Relaxed structures from a DFT study of these cases:
- H2O adsorbed on a full inhibitor layer of 3-hexyne (bound by hexyne + H* → C6H11*; 2.8 per nm²) on Cu2O(100) with 5.6 bridging OH per nm² (a model of copper's native oxide)
- the reaction C6H11O* + H2O → C6H12O + OH* at a full inhibitor layer of 3-hexyne (bound by hexyne + H* → C6H11*; 2.8 per nm²) on Cu2O(100) with 5.6 bridging OH per nm² (a model of copper's native oxide)
- the reaction C6H11* + H2O → C6H12O + H* at a full inhibitor layer of 3-hexyne (bound by hexyne + H* → C6H11*; 2.8 per nm²) on Cu2O(100) with 5.6 bridging OH per nm² (a model of copper's native oxide)

They can include metastable forms and reference structures, such as a clean host or a free molecule. Learned potentials proposed many of the starting structures, and made any amorphous part.

A slab (C24Cu64H58O41), relaxed in r2SCAN+rVV10 with the first 56 atoms held:
187
Lattice="11.9648 0 0 0 11.9648 0 0 0 30" pbc="T T F"
H 2.984 0.804 6.008
H 8.967 0.816 6.012
H 5.975 3.802 6.002
H 11.955 3.81 6.005
H 2.991 6.791 6.003
H 8.97 6.787 6
H 5.982 9.79 6.003
H 11.963 9.783 6.015
O 5.976 2.989 6.521
O 11.957 2.994 6.521
O 2.989 5.976 6.522
O 8.971 5.975 6.521
O 5.98 8.975 6.521
O 11.962 8.967 6.53
O 2.984 11.954 6.526
O 8.966 11.963 6.525
Cu 1.565 0.014 7.71
Cu 4.402 0.014 7.711
Cu 7.549 0.019 7.712
Cu 10.384 0.017 7.71
Cu 1.411 3.013 7.706
Cu 4.558 3.011 7.706
Cu 7.394 3.013 7.707
Cu 10.54 3.014 7.707
Cu 1.57 6.001 7.707
Cu 4.406 5.999 7.709
Cu 7.552 5.999 7.706
Cu 10.388 6.001 7.708
Cu 1.416 8.988 7.714
Cu 4.563 8.997 7.707
Cu 7.397 8.995 7.708
Cu 10.542 8.988 7.713
O 5.975 0.001 8.656
O 2.984 2.989 8.651
O 8.967 2.991 8.653
O 5.98 5.982 8.652
O 11.962 5.983 8.652
O 2.992 8.972 8.655
O 8.968 8.971 8.656
O 11.957 11.963 8.655
Cu 2.983 1.487 9.713
Cu 5.978 1.505 9.71
Cu 8.969 1.488 9.714
Cu 11.959 1.503 9.708
Cu 2.985 4.491 9.708
Cu 5.98 4.481 9.716
Cu 8.97 4.493 9.71
Cu 11.96 4.482 9.714
Cu 2.989 7.469 9.715
Cu 5.978 7.486 9.708
Cu 8.969 7.469 9.718
Cu 11.961 7.485 9.71
Cu 2.986 10.476 9.71
Cu 5.977 10.463 9.717
Cu 8.969 10.476 9.71
Cu 11.958 10.46 9.715
O 0.097 2.992 10.773
O 5.844 2.994 10.778
O 2.927 5.979 10.781
O 8.999 5.98 10.795
O 0.08 8.967 10.81
O 5.952 8.968 10.804
O 2.98 11.963 10.804
O 8.977 11.957 10.774
Cu 7.403 2.985 11.745
Cu 10.494 2.968 11.715
Cu 4.408 5.993 11.849
Cu 7.468 5.963 11.823
Cu 7.492 8.927 11.838
Cu 10.473 11.872 11.827
Cu 4.49 11.962 11.84
Cu 7.457 11.953 11.795
Cu 1.529 2.944 11.922
Cu 4.42 2.896 11.943
Cu 1.485 5.993 11.909
Cu 10.483 6.002 11.89
Cu 10.566 8.906 11.918
Cu 4.481 9.054 11.931
Cu 1.494 11.944 11.877
Cu 1.527 9.072 11.967
O 8.961 2.941 12.705
O 5.932 5.98 12.849
O 5.988 0.038 12.887
O 9.01 8.84 12.909
O 11.952 11.842 12.91
O 0.006 6.033 12.982
O 2.964 2.852 13.068
O 3.016 9.2 13.06
Cu 8.902 1.391 13.71
Cu 11.632 1.495 13.739
Cu 8.981 4.522 13.655
Cu 6.221 1.639 13.779
Cu 6.019 4.403 13.785
Cu 11.709 4.426 13.832
Cu 3.022 4.513 13.85
Cu 6.041 7.533 13.819
Cu 6.13 10.374 13.76
Cu 8.914 10.439 13.811
Cu 8.791 7.313 13.915
Cu 2.988 7.539 13.856
Cu 0.13 7.611 13.931
Cu 0.026 10.324 13.935
Cu 2.246 1.539 14.15
Cu 3.603 10.543 14.243
O 11.237 2.946 14.802
O 3.009 6.017 14.939
O 8.705 11.932 14.88
H 4.262 0.843 15.026
O 6.154 3.021 15.003
O 8.822 5.812 15.003
O 6.157 8.962 14.981
O 0.243 8.977 15.2
H 7.01 8.954 15.436
H 6.982 3.184 15.491
O 1.822 0.373 15.568
C 4.162 11.881 15.612
H 9.353 11.953 15.594
H 11.585 2.786 15.705
H 0.64 6.265 15.928
H 6.278 11.677 15.857
H 9.308 3.572 16.036
C 2.841 11.652 16.045
H 4.474 4.158 16.083
H 10.83 6.308 16.052
H 1.948 3.804 16.167
C 8.284 5.375 16.178
C 3.546 6.059 16.199
H 6.602 6.66 16.163
H 3.501 8.131 16.242
H 10.985 10.96 16.168
C 11.585 8.997 16.416
H 8.727 8.07 16.543
C 5.376 11.61 16.478
H 0.678 1.219 16.624
C 8.592 4.143 16.63
C 11.763 6.431 16.607
C 3.833 4.71 16.782
C 3.76 7.235 16.807
H 1.819 9.95 16.77
C 10.945 10.1 16.841
C 7.397 6.362 16.861
H 5.367 10.59 16.871
O 0.046 1.802 17.104
C 2.576 3.884 17.061
H 5.493 1.683 17.199
C 2.527 10.687 17.155
C 8.152 7.598 17.348
C 11.856 7.798 17.279
H 2.855 2.869 17.361
H 11.801 5.638 17.359
H 3.438 10.156 17.431
H 8.363 10.967 17.422
C 5.491 0.669 17.608
H 0.592 2.27 17.743
H 7.85 2.48 17.725
H 4.405 4.823 17.705
H 6.904 5.88 17.706
H 0.909 7.913 17.675
H 9.495 0.327 17.75
H 7.464 8.341 17.759
C 8.16 3.514 17.918
H 1.975 4.341 17.852
H 8.864 7.324 18.129
H 11.189 7.838 18.141
C 9.143 11.317 18.103
H 6.415 0.526 18.173
C 4.316 7.443 18.182
H 4.97 8.324 18.164
C 10.301 10.323 18.176
H 0.934 11.77 18.159
H 4.654 0.586 18.304
H 7.283 4.017 18.333
C 1.917 11.364 18.384
H 4.956 6.606 18.468
H 10.156 2.965 18.559
H 9.939 9.379 18.589
H 2.55 0.207 18.757
H 11.035 10.704 18.899
C 9.285 3.49 18.957
H 2.614 8.492 19.043
H 8.692 11.472 19.086
H 9.592 4.506 19.216
H 1.798 10.636 19.189
H 2.61 6.755 19.331
C 3.253 7.636 19.266
H 8.971 2.98 19.871
H 3.709 7.803 20.245

A slab (C24Cu64H58O41), relaxed in r2SCAN+rVV10 with the first 56 atoms held:
187
Lattice="11.9648 0 0 0 11.9648 0 0 0 30" pbc="T T F"
H 2.984 0.804 6.008
H 8.967 0.816 6.012
H 5.975 3.802 6.002
H 11.955 3.81 6.005
H 2.991 6.791 6.003
H 8.97 6.787 6
H 5.982 9.79 6.003
H 11.963 9.783 6.015
O 5.976 2.989 6.521
O 11.957 2.994 6.521
O 2.989 5.976 6.522
O 8.971 5.975 6.521
O 5.98 8.975 6.521
O 11.962 8.967 6.53
O 2.984 11.954 6.526
O 8.966 11.963 6.525
Cu 1.565 0.014 7.71
Cu 4.402 0.014 7.711
Cu 7.549 0.019 7.712
Cu 10.384 0.017 7.71
Cu 1.411 3.013 7.706
Cu 4.558 3.011 7.706
Cu 7.394 3.013 7.707
Cu 10.54 3.014 7.707
Cu 1.57 6.001 7.707
Cu 4.406 5.999 7.709
Cu 7.552 5.999 7.706
Cu 10.388 6.001 7.708
Cu 1.416 8.988 7.714
Cu 4.563 8.997 7.707
Cu 7.397 8.995 7.708
Cu 10.542 8.988 7.713
O 5.975 0.001 8.656
O 2.984 2.989 8.651
O 8.967 2.991 8.653
O 5.98 5.982 8.652
O 11.962 5.983 8.652
O 2.992 8.972 8.655
O 8.968 8.971 8.656
O 11.957 11.963 8.655
Cu 2.983 1.487 9.713
Cu 5.978 1.505 9.71
Cu 8.969 1.488 9.714
Cu 11.959 1.503 9.708
Cu 2.985 4.491 9.708
Cu 5.98 4.481 9.716
Cu 8.97 4.493 9.71
Cu 11.96 4.482 9.714
Cu 2.989 7.469 9.715
Cu 5.978 7.486 9.708
Cu 8.969 7.469 9.718
Cu 11.961 7.485 9.71
Cu 2.986 10.476 9.71
Cu 5.977 10.463 9.717
Cu 8.969 10.476 9.71
Cu 11.958 10.46 9.715
O 0.101 2.992 10.774
O 5.85 2.994 10.779
O 2.922 5.979 10.78
O 8.998 5.979 10.795
O 0.089 8.968 10.809
O 5.94 8.968 10.803
O 2.98 11.963 10.804
O 8.978 11.957 10.773
Cu 7.411 2.981 11.746
Cu 10.502 2.966 11.722
Cu 4.404 5.988 11.846
Cu 7.464 5.96 11.82
Cu 7.484 8.923 11.828
Cu 10.474 11.88 11.826
Cu 4.49 11.962 11.841
Cu 7.455 11.951 11.793
Cu 1.532 2.931 11.923
Cu 4.426 2.887 11.945
Cu 1.479 5.993 11.907
Cu 10.482 6.001 11.888
Cu 10.571 8.904 11.908
Cu 4.473 9.059 11.936
Cu 1.493 11.95 11.876
Cu 1.529 9.078 11.975
O 8.969 2.932 12.712
O 5.929 5.975 12.846
O 5.989 0.037 12.888
O 9.008 8.832 12.887
O 11.951 11.856 12.912
O 0.002 6.038 12.983
O 2.968 2.828 13.067
O 3.015 9.213 13.072
Cu 8.908 1.378 13.71
Cu 8.978 4.518 13.652
Cu 11.641 1.503 13.757
Cu 6.23 1.636 13.781
Cu 6.033 4.402 13.785
Cu 11.717 4.431 13.84
Cu 3.008 4.497 13.832
Cu 6.033 7.526 13.819
Cu 6.128 10.371 13.76
Cu 8.9 10.429 13.786
Cu 8.78 7.317 13.906
Cu 2.984 7.543 13.851
Cu 0.132 7.62 13.928
Cu 0.023 10.336 13.93
Cu 2.254 1.527 14.167
Cu 3.611 10.552 14.255
O 11.262 2.956 14.826
O 2.995 6.008 14.912
O 8.703 11.912 14.874
H 4.27 0.855 15.045
O 6.181 3.021 15.001
O 8.803 5.816 14.991
O 6.145 8.956 14.98
O 0.228 8.991 15.198
H 6.993 8.946 15.443
H 7.01 3.183 15.488
O 1.837 0.364 15.592
C 4.179 11.889 15.625
H 9.376 11.9 15.564
H 11.629 2.803 15.722
H 6.296 11.66 15.848
H 0.635 6.287 15.912
H 9.345 3.598 16.036
H 4.422 4.115 16.049
H 10.825 6.327 16.048
H 1.884 3.802 16.117
C 2.862 11.647 16.062
C 8.293 5.383 16.178
C 3.526 6.028 16.177
H 6.594 6.647 16.189
H 3.516 8.101 16.234
H 10.988 10.972 16.157
C 11.585 9.014 16.416
H 8.703 8.089 16.531
C 5.401 11.623 16.481
C 8.625 4.159 16.634
C 11.762 6.448 16.597
H 0.71 1.22 16.674
C 3.782 4.669 16.748
C 3.757 7.197 16.794
H 1.813 9.962 16.782
C 10.95 10.122 16.844
C 7.404 6.36 16.873
H 5.381 10.615 16.903
C 2.51 3.863 17.014
H 5.558 1.713 17.143
O 0.095 1.822 17.152
C 2.556 10.667 17.161
H 2.756 2.841 17.311
H 11.809 5.652 17.343
C 8.15 7.606 17.347
C 11.857 7.812 17.275
H 11.308 1.269 17.387
H 3.458 10.099 17.391
H 8.315 10.802 17.436
C 5.545 0.711 17.58
H 9.301 0.269 17.702
H 4.352 4.765 17.675
H 6.933 5.873 17.727
H 0.912 7.925 17.666
H 8.024 2.482 17.792
H 1.906 4.313 17.804
H 7.457 8.336 17.772
C 8.234 3.548 17.945
H 6.474 0.571 18.139
H 8.883 7.344 18.114
H 11.195 7.846 18.141
C 9.069 11.237 18.096
C 4.305 7.383 18.174
H 4.962 8.262 18.174
C 10.313 10.355 18.18
H 1.064 11.819 18.245
H 4.716 0.663 18.289
H 7.303 3.978 18.325
C 2.016 11.328 18.43
H 4.939 6.538 18.453
H 10.28 3.277 18.634
H 10.039 9.404 18.641
H 2.705 0.112 18.823
H 11.026 10.823 18.874
C 9.336 3.686 19.001
H 2.604 8.428 19.042
H 8.621 11.386 19.081
H 9.509 4.739 19.235
H 1.858 10.575 19.204
H 2.589 6.685 19.302
C 3.236 7.564 19.255
H 9.072 3.167 19.925
H 3.687 7.712 20.239

A slab (C24Cu64H56O40), relaxed in r2SCAN+rVV10 with the first 56 atoms held:
184
Lattice="11.9648 0 0 0 11.9648 0 0 0 30" pbc="T T F"
H 2.984 0.804 6.008
H 8.967 0.816 6.012
H 5.975 3.802 6.002
H 11.955 3.81 6.005
H 2.991 6.791 6.003
H 8.97 6.787 6
H 5.982 9.79 6.003
H 11.963 9.783 6.015
O 5.976 2.989 6.521
O 11.957 2.994 6.521
O 2.989 5.976 6.522
O 8.971 5.975 6.521
O 5.98 8.975 6.521
O 11.962 8.967 6.53
O 2.984 11.954 6.526
O 8.966 11.963 6.525
Cu 1.565 0.014 7.71
Cu 4.402 0.014 7.711
Cu 7.549 0.019 7.712
Cu 10.384 0.017 7.71
Cu 1.411 3.013 7.706
Cu 4.558 3.011 7.706
Cu 7.394 3.013 7.707
Cu 10.54 3.014 7.707
Cu 1.57 6.001 7.707
Cu 4.406 5.999 7.709
Cu 7.552 5.999 7.706
Cu 10.388 6.001 7.708
Cu 1.416 8.988 7.714
Cu 4.563 8.997 7.707
Cu 7.397 8.995 7.708
Cu 10.542 8.988 7.713
O 5.975 0.001 8.656
O 2.984 2.989 8.651
O 8.967 2.991 8.653
O 5.98 5.982 8.652
O 11.962 5.983 8.652
O 2.992 8.972 8.655
O 8.968 8.971 8.656
O 11.957 11.963 8.655
Cu 2.983 1.487 9.713
Cu 5.978 1.505 9.71
Cu 8.969 1.488 9.714
Cu 11.959 1.503 9.708
Cu 2.985 4.491 9.708
Cu 5.98 4.481 9.716
Cu 8.97 4.493 9.71
Cu 11.96 4.482 9.714
Cu 2.989 7.469 9.715
Cu 5.978 7.486 9.708
Cu 8.969 7.469 9.718
Cu 11.961 7.485 9.71
Cu 2.986 10.476 9.71
Cu 5.977 10.463 9.717
Cu 8.969 10.476 9.71
Cu 11.958 10.46 9.715
O 0.095 2.993 10.772
O 5.91 2.993 10.78
O 2.922 5.979 10.783
O 8.97 5.977 10.794
O 0.069 8.97 10.806
O 5.971 8.967 10.803
O 2.949 11.963 10.808
O 8.979 11.957 10.775
Cu 7.453 2.962 11.776
Cu 10.533 2.952 11.775
Cu 7.451 5.961 11.835
Cu 7.503 8.917 11.845
Cu 4.473 11.946 11.83
Cu 7.459 11.931 11.795
Cu 10.463 11.9 11.845
Cu 1.458 0.008 11.884
Cu 4.46 2.925 11.907
Cu 1.543 2.981 11.897
Cu 1.466 5.994 11.898
Cu 4.402 5.998 11.857
Cu 10.451 5.997 11.882
Cu 10.564 8.907 11.92
Cu 4.493 9.033 11.92
Cu 1.515 9.07 11.959
O 8.999 2.903 12.764
O 5.922 5.986 12.867
O 9.018 8.809 12.921
O 11.922 11.908 12.946
O 5.981 11.957 12.87
O 2.999 2.92 13.015
O 11.939 6.044 12.959
O 3.017 9.156 13.031
Cu 9.013 4.52 13.647
Cu 8.924 1.352 13.753
Cu 6.198 1.595 13.759
Cu 5.992 4.396 13.779
Cu 11.813 4.431 13.835
Cu 6.145 10.344 13.78
Cu 8.906 10.413 13.812
Cu 11.713 1.537 13.865
Cu 2.993 4.549 13.858
Cu 8.775 7.284 13.927
Cu 2.96 7.527 13.877
Cu 6.063 7.526 13.852
Cu 0.124 7.622 13.908
Cu 0.019 10.366 13.936
Cu 2.366 1.54 14.047
Cu 3.629 10.44 14.254
O 8.687 11.892 14.906
H 4.348 0.718 14.968
O 6.1 2.988 14.965
O 11.748 3.001 15.003
O 8.781 5.778 15.018
O 2.949 6.028 14.977
O 6.222 8.943 15.021
O 0.227 8.99 15.175
O 1.863 0.345 15.375
H 7.093 8.937 15.44
H 6.907 3.148 15.486
H 10.987 3.076 15.591
C 4.179 11.795 15.596
H 9.326 11.869 15.627
H 9.127 3.46 15.911
H 0.604 6.253 15.874
H 6.265 11.561 15.974
C 2.822 11.666 15.974
H 4.397 4.143 16.056
H 10.805 6.292 16.101
H 1.863 3.806 16.226
C 8.263 5.327 16.188
C 3.505 6.051 16.231
H 10.932 10.934 16.157
H 6.625 6.655 16.266
H 3.467 8.126 16.298
C 11.576 8.988 16.395
C 5.33 11.533 16.547
C 8.516 4.063 16.59
C 11.767 6.423 16.599
H 8.781 8.011 16.599
C 3.786 4.689 16.786
C 3.729 7.221 16.849
H 1.719 10.064 16.807
C 10.908 10.071 16.828
C 7.433 6.32 16.932
H 5.276 10.526 16.969
C 2.527 3.875 17.092
H 5.432 1.625 17.213
C 2.398 10.843 17.158
C 11.894 7.796 17.251
H 2.794 2.855 17.377
H 11.862 5.638 17.353
C 8.236 7.525 17.417
H 8.288 10.807 17.433
H 0.967 7.917 17.587
H 3.268 10.353 17.596
C 5.404 0.623 17.65
H 7.779 2.396 17.687
H 4.394 4.778 17.688
H 0.791 0.195 17.756
H 9.334 0.231 17.755
H 6.954 5.833 17.781
C 8.156 3.407 17.885
H 1.96 4.324 17.911
H 7.581 8.267 17.878
H 11.276 7.844 18.149
C 9.054 11.197 18.108
H 8.979 7.217 18.155
C 4.292 7.417 18.221
H 5.016 8.241 18.187
C 10.27 10.276 18.169
C 1.676 11.701 18.197
H 6.298 0.491 18.265
H 4.534 0.57 18.309
H 10.187 2.783 18.352
H 7.338 3.937 18.381
H 4.856 6.535 18.534
H 2.318 0.535 18.573
H 9.97 9.319 18.6
C 9.355 3.304 18.833
H 10.992 10.709 18.874
H 2.667 8.622 19.033
H 1.366 11.088 19.044
H 9.711 4.299 19.111
H 8.604 11.324 19.095
C 3.239 7.727 19.289
H 2.532 6.899 19.381
H 9.098 2.758 19.743
H 3.702 7.893 20.265

A slab (C18Cu64H46O40), relaxed in r2SCAN+rVV10 with the first 56 atoms held:
168
Lattice="11.9648 0 0 0 11.9648 0 0 0 30" pbc="T T F"
H 2.984 0.804 6.008
H 8.967 0.816 6.012
H 5.975 3.802 6.002
H 11.955 3.81 6.005
H 2.991 6.791 6.003
H 8.97 6.787 6
H 5.982 9.79 6.003
H 11.963 9.783 6.015
O 5.976 2.989 6.521
O 11.957 2.994 6.521
O 2.989 5.976 6.522
O 8.971 5.975 6.521
O 5.98 8.975 6.521
O 11.962 8.967 6.53
O 2.984 11.954 6.526
O 8.966 11.963 6.525
Cu 1.565 0.014 7.71
Cu 4.402 0.014 7.711
Cu 7.549 0.019 7.712
Cu 10.384 0.017 7.71
Cu 1.411 3.013 7.706
Cu 4.558 3.011 7.706
Cu 7.394 3.013 7.707
Cu 10.54 3.014 7.707
Cu 1.57 6.001 7.707
Cu 4.406 5.999 7.709
Cu 7.552 5.999 7.706
Cu 10.388 6.001 7.708
Cu 1.416 8.988 7.714
Cu 4.563 8.997 7.707
Cu 7.397 8.995 7.708
Cu 10.542 8.988 7.713
O 5.975 0.001 8.656
O 2.984 2.989 8.651
O 8.967 2.991 8.653
O 5.98 5.982 8.652
O 11.962 5.983 8.652
O 2.992 8.972 8.655
O 8.968 8.971 8.656
O 11.957 11.963 8.655
Cu 2.983 1.487 9.713
Cu 5.978 1.505 9.71
Cu 8.969 1.488 9.714
Cu 11.959 1.503 9.708
Cu 2.985 4.491 9.708
Cu 5.98 4.481 9.716
Cu 8.97 4.493 9.71
Cu 11.96 4.482 9.714
Cu 2.989 7.469 9.715
Cu 5.978 7.486 9.708
Cu 8.969 7.469 9.718
Cu 11.961 7.485 9.71
Cu 2.986 10.476 9.71
Cu 5.977 10.463 9.717
Cu 8.969 10.476 9.71
Cu 11.958 10.46 9.715
O 3.061 0.006 10.77
O 0.059 2.994 10.784
O 5.919 2.992 10.798
O 2.946 5.977 10.784
O 8.983 5.974 10.798
O 0.107 8.967 10.792
O 5.971 8.968 10.808
O 8.861 11.956 10.781
Cu 4.675 0.005 11.664
Cu 1.513 0.044 11.753
Cu 7.444 2.915 11.823
Cu 10.498 2.912 11.801
Cu 7.508 8.894 11.834
Cu 10.41 11.942 11.762
Cu 1.525 2.986 11.904
Cu 4.461 2.963 11.926
Cu 7.474 5.947 11.857
Cu 10.471 5.943 11.887
Cu 1.476 5.967 11.891
Cu 4.431 6.002 11.862
Cu 10.582 8.88 11.864
Cu 1.604 9.108 11.889
Cu 4.487 9.091 11.916
Cu 7.419 11.874 11.924
O 11.944 0.02 12.758
O 8.979 2.793 12.825
O 5.947 5.98 12.893
O 9.042 8.78 12.87
O 2.987 2.963 13.03
O 11.955 5.958 12.975
O 3.041 9.315 12.994
O 5.944 11.867 13.079
Cu 9.084 4.424 13.683
Cu 2.964 7.653 13.734
Cu 11.946 10.382 13.659
Cu 9.029 1.254 13.839
Cu 11.897 1.536 13.804
Cu 6.111 4.407 13.823
Cu 2.992 4.615 13.829
Cu 9.078 10.364 13.807
Cu 2.626 1.384 13.917
Cu 11.886 4.357 13.882
Cu 8.928 7.242 13.888
Cu 6.189 7.493 13.911
Cu 0.135 7.563 13.879
Cu 6.393 10.257 13.921
Cu 6.22 1.531 13.952
Cu 4.317 11.594 14.085
H 2.135 11.102 14.721
O 2.979 6.154 14.863
O 11.734 2.909 15.034
O 6.259 3.018 15.031
O 9.037 5.757 14.998
O 0.267 9.078 14.956
O 2.716 11.829 14.998
O 9.004 11.779 14.998
O 6.448 8.868 15.128
H 7.088 3.154 15.524
H 7.327 8.822 15.526
H 9.777 11.713 15.578
H 0.497 2.879 15.667
H 3.654 8.337 15.948
H 11.75 11.394 15.904
H 4.442 4.312 16.035
H 0.801 6.534 16.035
H 9.512 3.517 16.059
C 3.62 6.264 16.075
H 10.995 6.665 16.099
C 8.53 5.347 16.198
H 1.896 4.197 16.285
H 6.872 6.662 16.259
C 11.931 9.343 16.252
H 9.026 8.056 16.479
C 3.921 7.476 16.565
C 8.817 4.112 16.654
C 3.876 4.944 16.733
C 11.916 6.796 16.672
C 11.655 10.6 16.651
C 7.703 6.365 16.914
C 2.587 4.223 17.134
C 0.096 8.206 17.229
C 8.504 7.6 17.33
H 2.794 3.196 17.443
H 11.893 6.07 17.489
H 10.229 0.822 17.576
H 4.513 5.081 17.608
H 5.475 8.415 17.632
H 1.083 8.297 17.698
H 11.952 1.146 17.762
H 7.255 5.912 17.799
H 7.853 8.354 17.776
H 8.274 2.464 17.88
H 2.082 4.743 17.95
C 4.589 7.809 17.857
C 8.425 3.544 17.986
H 11.338 8.373 18.031
H 9.269 7.334 18.061
C 11.418 11.033 18.069
C 11.118 0.56 18.158
H 7.467 3.949 18.322
H 3.291 9.491 18.308
H 4.946 6.908 18.362
H 10.587 10.469 18.512
H 10.462 3.416 18.725
H 0.328 10.808 18.694
C 3.69 8.604 18.807
C 9.493 3.795 19.055
H 2.844 7.998 19.14
H 10.944 0.875 19.188
H 9.603 4.866 19.238
H 4.24 8.933 19.691
H 9.239 3.307 19.999

A molecule (C6H12O), relaxed in r2SCAN+rVV10:
19
C6H12O
H 1.551 0.497 -1.428
C 2.445 0.202 1.31
C 1.457 -0.611 0.471
C 0.858 0.184 -0.645
C -0.417 0.568 -0.763
C -1.545 0.277 0.171
C -2.529 -0.743 -0.406
H 3.243 0.609 0.686
H 2.907 -0.412 2.087
H 1.941 1.043 1.79
H 0.674 -1.016 1.115
H 1.98 -1.48 0.055
H -1.153 -0.073 1.125
H -2.068 1.219 0.364
H -2.927 -0.397 -1.359
H -3.366 -0.902 0.276
H -2.036 -1.702 -0.572
O -0.873 1.299 -1.834
H -0.14 1.436 -2.443
